Relaxed crystal structures

Mg2SbN3 (Cmc21), relaxed in r2SCAN+rVV10:
{"group": "Cmc2_1", "cell": {"a": 10.238, "b": 5.885, "c": 5.343}, "sites": [["Mg", "8b", 0.1703, 0.3377, 0], ["Sb", "4a", 0, 0.1757, 0.4946], ["N", "8b", 0.1607, 0.3256, 0.3895], ["N", "4a", 0, 0.1534, 0.8762]]}

Ca2SbN3 (C2/m), relaxed in r2SCAN+rVV10:
{"group": "C2/m", "cell": {"a": 5.756, "b": 9.958, "c": 5.885, "beta": 109.32}, "sites": [["Ca", "2a", 0, 0, 0], ["Ca", "2d", 0, 0.5, 0.5], ["Ca", "4g", 0, 0.3383, 0], ["Sb", "4h", 0, 0.1673, 0.5], ["N", "4i", 0.2107, 0, 0.7182], ["N", "8j", 0.2442, 0.1819, 0.2809]]}

Mg3ZnSb2N6 (P21), relaxed in r2SCAN+rVV10:
{"group": "P2_1", "cell": {"a": 5.843, "b": 5.359, "c": 10.163, "beta": 89.89}, "sites": [["Zn", "2a", 0.0878, 0, 0.922], ["Mg", "2a", 0.0867, -0.0048, 0.5806], ["Mg", "2a", 0.4097, 0.4962, 0.9224], ["Mg", "2a", 0.4116, 0.4957, 0.5804], ["Sb", "2a", 0.9238, 0.4897, 0.7531], ["Sb", "2a", 0.5718, 0.9903, 0.7512], ["N", "2a", 0.0741, 0.3785, 0.9149], ["N", "2a", 0.0739, 0.3833, 0.5909], ["N", "2a", 0.4171, 0.883, 0.912], ["N", "2a", 0.4244, 0.8835, 0.589], ["N", "2a", 0.9032, 0.8701, 0.7528], ["N", "2a", 0.5933, 0.3703, 0.7518]]}

Zn2SbN3 (Cmc21), relaxed in r2SCAN+rVV10:
{"group": "Cmc2_1", "cell": {"a": 9.953, "b": 5.731, "c": 5.382}, "sites": [["Zn", "8b", 0.1722, 0.3369, 0], ["Sb", "4a", 0, 0.1788, 0.4898], ["N", "8b", 0.1648, 0.3327, 0.3752], ["N", "4a", 0, 0.1576, 0.8676]]}

Zn2SbN3 (Cmc21), relaxed in HSEsol:
{"group": "Cmc2_1", "cell": {"a": 9.917, "b": 5.709, "c": 5.342}, "sites": [["Zn", "8b", 0.1721, 0.3372, 0], ["Sb", "4a", 0, 0.1781, 0.4901], ["N", "8b", 0.1638, 0.3314, 0.3768], ["N", "4a", 0, 0.1555, 0.8666]]}

Zn2SbN3 (Imm2), relaxed in r2SCAN+rVV10:
{"group": "Imm2", "cell": {"a": 9.955, "b": 3.313, "c": 4.646}, "sites": [["Zn", "4c", 0.327, 0, 0.025], ["Sb", "2a", 0, 0, 0.0043], ["N", "4c", 0.1648, 0, 0.7702], ["N", "2b", 0, 0.5, 0.2642]]}

CdZn3Sb2N6 (P21), relaxed in r2SCAN+rVV10:
{"group": "P2_1", "cell": {"a": 5.839, "b": 5.436, "c": 10.167, "beta": 90.28}, "sites": [["Cd", "2a", 0.0957, 0, 0.9212], ["Zn", "2a", 0.0907, 0.0089, 0.5756], ["Zn", "2a", 0.4225, 0.5094, 0.9159], ["Zn", "2a", 0.413, 0.5078, 0.5761], ["Sb", "2a", 0.9295, 0.499, 0.7386], ["Sb", "2a", 0.5789, 0.9969, 0.7442], ["N", "2a", 0.0949, 0.411, 0.8988], ["N", "2a", 0.087, 0.3818, 0.5805], ["N", "2a", 0.458, 0.8769, 0.9123], ["N", "2a", 0.4164, 0.883, 0.5847], ["N", "2a", 0.9044, 0.8711, 0.7334], ["N", "2a", 0.599, 0.3727, 0.7455]]}

Zn2SbN3 (Cc), relaxed in r2SCAN+rVV10:
{"group": "Cc", "cell": {"a": 5.727, "b": 9.928, "c": 5.716, "beta": 109.33}, "sites": [["Sb", "4a", 0, 0.0895, 0], ["Zn", "4a", -0.0156, 0.4174, -0.0092], ["Zn", "4a", -0.0071, 0.7451, -0.0126], ["N", "4a", 0.3646, 0.0842, 0.1159], ["N", "4a", 0.3693, 0.4213, 0.1227], ["N", "4a", 0.3648, 0.7486, 0.114]]}

Zn2SbN3 (C2/m), relaxed in r2SCAN+rVV10:
{"group": "C2/m", "cell": {"a": 5.382, "b": 9.345, "c": 5.383, "beta": 109}, "sites": [["Zn", "2a", 0, 0, 0], ["Zn", "2d", 0, 0.5, 0.5], ["Zn", "4g", 0, 0.3353, 0], ["Sb", "4h", 0, 0.1671, 0.5], ["N", "4i", 0.2217, 0, 0.7432], ["N", "8j", 0.2498, 0.1759, 0.2664]]}
